Relaxed structures from a DFT study of H on N's site at the perfect basal screw dislocation in GaN (P63mc)

They can include metastable forms and reference structures, such as a clean host or a free molecule. Learned potentials proposed many of the starting structures, and made any amorphous part.

The defect in the dipole's cell (Ga288HN287, charge +2), relaxed in r2SCAN:
576
Lattice="16.6421 -15.5336 1.5917 16.5744 15.5336 -1.592 0 0 12.7345" pbc="T T T"
N 23.272 7.465 -0.727
Ga 10.368 8.077 -0.62
N 12.208 7.449 -0.47
Ga 21.426 8.107 -0.531
N 21.437 10.048 -0.504
Ga 12.212 10.663 -0.485
N 21.444 4.876 -0.405
Ga 12.221 5.497 -0.411
N 17.743 7.453 -0.408
Ga 15.9 8.089 -0.397
N 15.903 10.038 -0.403
Ga 17.741 10.68 -0.401
N 15.911 4.86 -0.305
Ga 17.74 5.506 -0.318
N 17.735 12.628 -0.328
Ga 15.898 13.261 -0.303
N 23.097 2.156 -0.192
N 12.205 2.263 -0.175
Ga 21.379 2.934 -0.169
N 17.734 2.266 -0.108
Ga 15.892 2.911 -0.129
Ga 17.755 0.317 0.141
N 15.93 -0.321 0.154
Ga 12.238 0.319 0.187
N 3.859 2.274 0.204
N 26.119 2.253 0.205
Ga 29.756 2.908 0.168
N 17.764 -2.908 0.344
Ga 15.923 -2.272 0.311
N 21.435 -0.346 0.264
N 12.245 -2.912 0.39
N 10.428 -0.321 0.378
Ga 23.236 0.326 0.417
Ga 10.411 -2.262 0.528
Ga 21.448 -2.291 0.451
Ga 24.466 3.097 0.489
N 10.406 -5.481 0.636
Ga 7.61 2.904 0.563
N 7.614 4.854 0.616
Ga 26.117 5.56 0.573
Ga 23.307 -4.861 0.676
N 23.298 -2.89 0.667
N 27.012 -5.499 0.95
Ga 6.701 -4.839 0.924
N 24.27 4.917 0.885
Ga 24.207 8.097 0.853
N 6.691 -2.89 0.956
Ga 9.444 5.487 0.97
N 9.431 7.443 0.958
Ga 27.019 -2.275 1.059
N 20.504 7.459 1.08
Ga 13.137 8.083 1.128
N 13.139 10.035 1.111
Ga 20.505 10.683 1.106
N 28.846 -2.916 1.201
Ga 4.854 -2.268 1.168
N 26.997 -0.316 1.204
N 9.393 2.25 1.248
N 13.15 4.858 1.205
Ga 20.493 5.522 1.179
N 14.978 7.451 1.195
Ga 18.659 8.098 1.175
N 18.667 10.043 1.182
Ga 14.979 10.671 1.19
Ga 6.644 0.352 1.313
N 18.672 4.861 1.283
Ga 14.982 5.501 1.271
N 14.972 12.622 1.273
Ga 18.66 13.267 1.271
N 4.837 -0.319 1.384
N 32.532 -0.322 1.445
Ga 28.834 0.308 1.394
Ga 13.133 2.911 1.407
Ga 1.148 0.325 1.472
N 14.969 2.267 1.475
N 20.467 2.255 1.469
Ga 18.619 2.915 1.47
N 15.002 -13.27 1.709
Ga 18.681 -12.615 1.744
Ga 14.996 0.319 1.726
N 28.792 2.257 1.747
N 13.174 -0.322 1.795
N 18.685 -0.325 1.771
Ga 20.504 0.31 1.799
Ga 4.795 2.925 1.836
N 18.696 -10.664 1.906
Ga 15.022 -10.033 1.906
N 15.005 -2.911 1.917
Ga 18.675 -2.279 1.932
Ga 26.983 2.917 1.886
N 13.181 -10.679 1.96
Ga 20.534 -10.024 1.999
N 15.006 -8.085 1.985
Ga 13.172 -7.441 2.047
Ga 18.69 -7.448 2.011
N 18.69 -5.495 2.01
Ga 15.007 -4.859 1.995
N 20.518 -2.918 2.041
Ga 13.167 -2.269 1.958
Ga 9.443 0.323 1.961
N 6.589 2.243 2.024
N 20.532 -8.072 2.103
N 13.168 -5.497 2.068
Ga 20.528 -4.877 2.087
N 26.992 4.847 2.134
N 9.481 -8.055 2.201
Ga 9.473 -4.847 2.245
N 9.462 -2.902 2.16
N 24.229 -0.256 2.169
Ga 6.663 5.486 2.197
Ga 24.236 -7.455 2.312
N 24.24 -5.487 2.293
Ga 24.25 -2.295 2.254
N 7.634 -5.492 2.492
Ga 26.083 -4.869 2.528
Ga 7.64 -2.251 2.538
Ga 23.273 5.476 2.53
N 23.272 7.42 2.46
N 26.065 -2.902 2.616
N 10.39 4.852 2.603
Ga 10.369 8.073 2.562
N 12.21 7.448 2.713
Ga 21.434 8.093 2.654
N 21.439 10.038 2.679
Ga 12.215 10.663 2.698
N 3.923 -2.903 2.759
Ga 29.78 -2.278 2.816
N 7.686 -0.31 2.753
Ga 26.034 0.319 2.803
Ga 10.378 2.907 2.838
N 21.435 4.863 2.778
Ga 12.222 5.496 2.773
N 17.742 7.454 2.774
Ga 15.898 8.089 2.786
N 15.903 10.038 2.78
Ga 17.74 10.68 2.782
N 15.908 4.861 2.878
Ga 17.736 5.509 2.866
N 17.736 12.628 2.854
Ga 15.898 13.262 2.878
N 2.076 -0.318 3.038
N 29.77 -0.326 2.969
Ga 3.902 0.339 3.025
N 12.205 2.263 3.008
Ga 21.255 2.965 3.032
Ga 31.605 0.316 3.05
N 17.711 2.267 3.08
H 22.915 2.365 3.096
Ga 15.877 2.913 3.056
N 17.755 -13.263 3.313
Ga 15.929 -12.623 3.316
N 15.922 -0.323 3.338
Ga 17.743 0.319 3.329
Ga 29.742 2.909 3.345
Ga 12.237 0.318 3.37
N 25.877 2.244 3.443
N 3.86 2.273 3.387
N 15.936 -10.674 3.485
Ga 17.774 -10.031 3.504
N 17.762 -2.91 3.532
Ga 15.919 -2.273 3.497
N 21.434 -0.343 3.473
N 21.463 -10.657 3.592
Ga 12.266 -10.032 3.577
N 12.238 -8.087 3.643
N 17.767 -8.081 3.595
Ga 15.929 -7.446 3.579
N 15.928 -5.497 3.589
Ga 17.765 -4.863 3.594
N 12.243 -2.916 3.574
Ga 21.411 -2.336 3.646
N 10.427 -0.322 3.562
Ga 21.463 -7.45 3.711
N 21.466 -5.487 3.702
Ga 12.244 -4.859 3.666
Ga 10.41 -2.264 3.712
Ga 7.61 2.903 3.746
Ga 10.406 -7.434 3.795
N 10.403 -5.494 3.826
Ga 23.277 -0.099 3.779
N 7.614 4.854 3.799
Ga 26.041 5.482 3.765
N 23.301 -8.089 3.882
Ga 23.305 -4.864 3.865
N 23.293 -2.87 3.861
Ga 24.2 8.087 4.035
N 27.016 -5.504 4.128
Ga 6.7 -4.841 4.107
N 6.69 -2.893 4.139
N 24.193 4.792 4.106
N 9.433 7.443 4.142
Ga 27.02 -2.277 4.248
Ga 24.151 2.858 4.208
Ga 9.445 5.486 4.155
N 20.504 7.458 4.263
Ga 13.137 8.081 4.311
N 13.14 10.032 4.294
Ga 20.506 10.68 4.288
N 28.849 -2.917 4.382
Ga 4.854 -2.268 4.351
N 27.013 -0.317 4.382
N 9.393 2.25 4.432
N 13.15 4.857 4.389
Ga 20.49 5.526 4.386
N 14.979 7.45 4.378
Ga 18.658 8.097 4.358
N 18.667 10.042 4.365
Ga 14.98 10.671 4.373
Ga 6.644 0.352 4.496
N 18.666 4.866 4.465
Ga 14.981 5.501 4.456
N 14.976 12.621 4.455
Ga 18.66 13.266 4.454
N 4.837 -0.32 4.568
N 32.533 -0.322 4.623
Ga 28.845 0.309 4.572
N 20.429 2.258 4.631
Ga 13.13 2.91 4.593
Ga 1.149 0.324 4.653
N 14.965 2.267 4.663
Ga 18.601 2.921 4.659
N 14.992 -13.269 4.888
Ga 18.681 -12.615 4.926
Ga 14.992 0.319 4.911
N 28.774 2.258 4.91
N 13.171 -0.324 4.979
N 18.673 -0.327 4.952
Ga 20.483 0.32 5.005
Ga 4.795 2.924 5.02
N 13.176 -10.681 5.144
N 18.697 -10.665 5.09
Ga 15.017 -10.034 5.089
N 15.003 -2.913 5.102
Ga 13.164 -2.271 5.142
Ga 18.671 -2.28 5.123
Ga 9.443 0.322 5.144
Ga 26.957 2.91 5.055
Ga 20.534 -10.026 5.183
N 15.004 -8.085 5.169
Ga 13.168 -7.446 5.23
Ga 18.689 -7.448 5.195
N 18.689 -5.496 5.195
Ga 15.004 -4.861 5.179
N 20.513 -2.92 5.245
N 6.59 2.242 5.208
N 20.531 -8.075 5.286
N 13.167 -5.501 5.251
Ga 20.527 -4.879 5.285
N 9.461 -2.904 5.344
N 26.98 4.843 5.314
N 9.455 -8.105 5.387
Ga 9.469 -4.849 5.428
N 24.307 -0.411 5.376
Ga 6.664 5.484 5.381
Ga 24.236 -7.458 5.496
N 24.242 -5.491 5.476
Ga 24.27 -2.364 5.511
N 23.271 7.431 5.648
N 7.632 -5.5 5.673
Ga 26.096 -4.89 5.716
Ga 7.639 -2.251 5.721
Ga 23.258 5.489 5.723
N 26.097 -2.936 5.807
N 10.391 4.85 5.787
Ga 10.371 8.069 5.751
Ga 21.432 8.096 5.841
N 3.923 -2.905 5.942
N 7.685 -0.311 5.936
N 23.176 2.181 5.89
N 12.212 7.446 5.898
N 21.438 10.04 5.863
Ga 12.219 10.657 5.884
Ga 29.784 -2.28 5.999
Ga 26.086 0.294 6.004
Ga 10.377 2.906 6.023
N 21.431 4.859 5.961
Ga 12.222 5.495 5.957
N 17.742 7.454 5.958
Ga 15.899 8.089 5.97
N 15.903 10.038 5.964
Ga 17.741 10.679 5.966
N 17.737 12.627 6.038
N 29.78 -0.326 6.147
N 15.907 4.861 6.062
Ga 17.736 5.509 6.054
Ga 15.9 13.261 6.062
N 2.077 -0.319 6.22
Ga 3.902 0.338 6.208
Ga 31.613 0.316 6.23
N 12.204 2.263 6.194
Ga 15.878 2.912 6.243
Ga 21.386 2.915 6.162
N 17.713 2.266 6.268
N 17.755 -13.264 6.493
Ga 15.929 -12.622 6.492
N 15.92 -0.323 6.522
Ga 17.741 0.319 6.516
Ga 29.747 2.911 6.51
N 21.451 -0.333 6.63
Ga 12.236 0.318 6.555
N 26.004 2.234 6.65
N 3.86 2.273 6.57
N 15.936 -10.674 6.665
Ga 17.774 -10.03 6.687
N 17.759 -2.91 6.719
Ga 15.918 -2.273 6.681
N 10.426 -0.322 6.745
N 21.464 -10.658 6.776
Ga 12.25 -10.033 6.753
N 12.232 -8.088 6.824
N 17.767 -8.081 6.779
Ga 15.929 -7.446 6.762
N 15.927 -5.497 6.772
Ga 12.241 -4.862 6.847
Ga 17.764 -4.863 6.779
N 12.242 -2.918 6.758
Ga 21.453 -2.294 6.832
Ga 23.258 0.303 6.794
Ga 21.461 -7.457 6.896
N 21.464 -5.501 6.887
Ga 10.41 -2.263 6.895
Ga 7.61 2.902 6.93
Ga 10.397 -7.446 6.965
N 10.399 -5.501 7.003
N 7.614 4.852 6.983
Ga 26.058 5.507 6.951
N 23.303 -8.092 7.067
Ga 23.302 -4.886 7.061
N 23.288 -2.927 7.063
Ga 24.204 8.098 7.216
N 27.019 -5.511 7.322
Ga 6.7 -4.843 7.288
N 6.69 -2.894 7.322
Ga 24.243 2.91 7.275
N 24.223 4.844 7.298
Ga 9.445 5.483 7.34
N 9.434 7.437 7.328
Ga 27.036 -2.295 7.439
N 20.505 7.454 7.447
Ga 4.854 -2.269 7.534
Ga 13.138 8.08 7.497
Ga 18.661 8.095 7.542
N 13.143 10.03 7.481
N 18.667 10.042 7.549
Ga 20.505 10.683 7.472
N 28.863 -2.926 7.568
N 27.05 -0.34 7.572
N 9.393 2.25 7.617
N 13.151 4.857 7.574
N 18.668 4.865 7.649
Ga 14.982 5.5 7.641
Ga 20.495 5.511 7.557
N 14.98 7.45 7.563
Ga 14.981 10.669 7.558
N 14.98 12.62 7.641
Ga 18.659 13.266 7.638
Ga 6.643 0.352 7.68
N 4.836 -0.32 7.752
N 32.536 -0.322 7.806
Ga 1.151 0.324 7.836
Ga 28.87 0.305 7.759
N 14.967 2.267 7.849
N 20.472 2.265 7.792
Ga 13.132 2.91 7.778
Ga 18.64 2.917 7.829
N 14.997 -13.268 8.062
Ga 18.682 -12.616 8.107
N 18.685 -0.322 8.129
Ga 14.993 0.319 8.096
N 28.836 2.254 8.095
N 13.171 -0.323 8.162
Ga 20.503 0.328 8.171
Ga 4.794 2.923 8.204
Ga 27.039 2.918 8.21
N 13.175 -10.679 8.316
N 18.697 -10.666 8.272
Ga 15.017 -10.033 8.267
N 15.002 -2.911 8.286
Ga 13.165 -2.271 8.324
Ga 18.683 -2.276 8.302
Ga 9.443 0.322 8.328
Ga 20.534 -10.028 8.367
N 15.003 -8.084 8.351
Ga 13.168 -7.443 8.408
Ga 18.692 -7.445 8.379
N 13.166 -5.499 8.432
N 18.693 -5.493 8.378
Ga 15.004 -4.86 8.362
N 20.525 -2.908 8.419
N 6.588 2.241 8.392
N 20.531 -8.078 8.472
Ga 20.532 -4.866 8.463
N 9.462 -2.902 8.526
N 24.295 -0.327 8.472
N 27.006 4.854 8.491
N 9.464 -8.086 8.573
Ga 9.471 -4.847 8.608
Ga 6.663 5.483 8.566
Ga 24.239 -7.464 8.684
N 24.246 -5.505 8.665
Ga 24.253 -2.284 8.651
N 23.272 7.454 8.831
N 7.634 -5.492 8.856
Ga 26.085 -4.876 8.899
Ga 7.639 -2.251 8.904
Ga 23.26 5.52 8.889
Ga 10.369 8.074 8.933
N 26.077 -2.918 8.987
N 10.391 4.849 8.972
Ga 21.428 8.101 9.023
N 21.437 10.045 9.047
N 3.922 -2.903 9.126
N 7.686 -0.311 9.12
N 23.184 2.206 9.076
N 21.442 4.873 9.146
Ga 12.222 5.496 9.142
N 12.21 7.447 9.082
N 17.743 7.453 9.142
N 15.904 10.037 9.149
Ga 12.215 10.66 9.067
Ga 29.789 -2.284 9.186
Ga 26.081 0.293 9.155
Ga 10.378 2.906 9.208
N 15.91 4.86 9.246
Ga 17.74 5.506 9.235
Ga 15.9 8.088 9.154
Ga 17.741 10.679 9.15
N 17.736 12.628 9.223
Ga 15.899 13.261 9.249
N 29.79 -0.331 9.338
Ga 21.4 2.927 9.344
N 2.075 -0.318 9.406
Ga 3.9 0.339 9.392
Ga 31.62 0.315 9.417
N 12.205 2.263 9.378
N 17.731 2.269 9.444
Ga 15.893 2.912 9.423
N 17.759 -13.264 9.674
Ga 15.933 -12.622 9.67
N 15.927 -0.321 9.704
Ga 12.237 0.319 9.739
Ga 17.752 0.321 9.694
Ga 29.78 2.913 9.696
N 15.937 -10.673 9.845
N 21.46 -0.319 9.808
N 26.087 2.249 9.798
N 3.858 2.273 9.755
Ga 12.27 -10.023 9.933
Ga 17.775 -10.029 9.868
Ga 15.93 -7.444 9.943
N 12.244 -2.914 9.942
N 17.764 -2.907 9.898
Ga 15.923 -2.271 9.862
N 10.427 -0.32 9.929
Ga 23.269 0.336 9.938
N 21.463 -10.659 9.96
N 12.241 -8.08 10.008
N 17.768 -8.08 9.961
N 15.929 -5.495 9.954
Ga 12.245 -4.856 10.03
Ga 17.766 -4.86 9.96
Ga 21.459 -2.28 10.007
Ga 21.464 -7.451 10.078
Ga 10.409 -7.429 10.144
N 21.47 -5.495 10.066
Ga 10.411 -2.261 10.078
Ga 7.61 2.903 10.114
Ga 26.1 5.544 10.125
N 10.404 -5.488 10.186
Ga 23.308 -4.863 10.233
N 23.299 -2.899 10.225
Ga 24.386 3.014 10.221
N 7.614 4.853 10.167
N 23.301 -8.095 10.252
Ga 24.21 8.111 10.397
N 27.016 -5.504 10.503
Ga 6.699 -4.838 10.472
N 6.69 -2.89 10.506
N 24.253 4.889 10.467
Ga 9.445 5.486 10.522
N 9.432 7.441 10.51
Ga 27.027 -2.286 10.613
N 20.504 7.458 10.631
Ga 4.854 -2.267 10.718
N 27.039 -0.329 10.744
Ga 20.496 5.515 10.736
N 14.979 7.45 10.747
Ga 13.138 8.082 10.68
Ga 18.66 8.096 10.725
N 13.14 10.033 10.665
N 18.667 10.043 10.733
Ga 14.979 10.671 10.742
Ga 20.504 10.685 10.655
N 28.856 -2.922 10.752
N 9.392 2.25 10.8
N 13.152 4.858 10.757
N 18.672 4.865 10.833
Ga 14.984 5.5 10.823
N 14.973 12.622 10.825
Ga 18.659 13.267 10.822
N 4.836 -0.319 10.935
Ga 28.866 0.305 10.939
Ga 6.643 0.352 10.864
N 32.533 -0.322 10.998
Ga 1.149 0.325 11.024
N 14.973 2.268 11.029
N 20.487 2.273 10.99
Ga 13.136 2.91 10.96
Ga 18.651 2.916 11.01
N 15.02 -13.27 11.249
Ga 18.679 -12.615 11.293
N 13.175 -0.321 11.346
N 18.69 -0.321 11.311
Ga 14.998 0.32 11.277
Ga 20.512 0.33 11.349
N 28.864 2.254 11.275
Ga 4.793 2.925 11.387
Ga 27.086 2.931 11.383
N 13.188 -10.675 11.5
N 18.695 -10.665 11.456
Ga 15.027 -10.03 11.452
Ga 20.533 -10.026 11.55
N 15.009 -8.082 11.535
Ga 15.007 -4.858 11.544
N 15.005 -2.91 11.468
Ga 13.168 -2.268 11.508
Ga 18.687 -2.275 11.481
Ga 9.443 0.322 11.512
Ga 13.175 -7.438 11.592
Ga 18.691 -7.445 11.561
N 13.169 -5.494 11.616
N 18.694 -5.493 11.56
Ga 20.533 -4.867 11.639
N 20.527 -2.911 11.592
N 6.588 2.243 11.576
N 20.531 -8.075 11.654
N 9.463 -2.897 11.71
N 24.277 -0.303 11.669
N 27.02 4.866 11.67
Ga 6.663 5.486 11.748
N 9.475 -8.062 11.754
N 24.243 -5.495 11.843
Ga 9.474 -4.84 11.791
Ga 24.248 -2.264 11.817
Ga 24.237 -7.457 11.864
N 7.637 -5.482 12.04
Ga 26.082 -4.866 12.079
Ga 7.639 -2.25 12.088
Ga 23.254 5.54 12.065
N 26.071 -2.906 12.167
N 10.391 4.851 12.154
N 3.922 -2.901 12.31
N 7.685 -0.31 12.304
Ga 26.064 0.301 12.323
Ga 29.781 -2.281 12.37
Ga 10.378 2.907 12.39
N 29.771 -0.327 12.529
N 2.076 -0.318 12.59
Ga 3.901 0.339 12.576
Ga 31.607 0.315 12.606
N 17.758 -13.263 12.864
Ga 15.931 -12.623 12.865
N 15.936 -10.674 13.034
N 21.463 -10.657 13.144
Ga 12.286 -10.018 13.118
Ga 17.775 -10.03 13.054
N 17.768 -8.08 13.145
Ga 15.93 -7.444 13.129
N 15.929 -5.495 13.139
Ga 17.766 -4.861 13.142
N 12.247 -8.076 13.191
N 21.469 -5.491 13.248
Ga 12.248 -4.853 13.215
Ga 21.464 -7.45 13.26
Ga 10.418 -7.417 13.33
N 23.302 -8.09 13.434
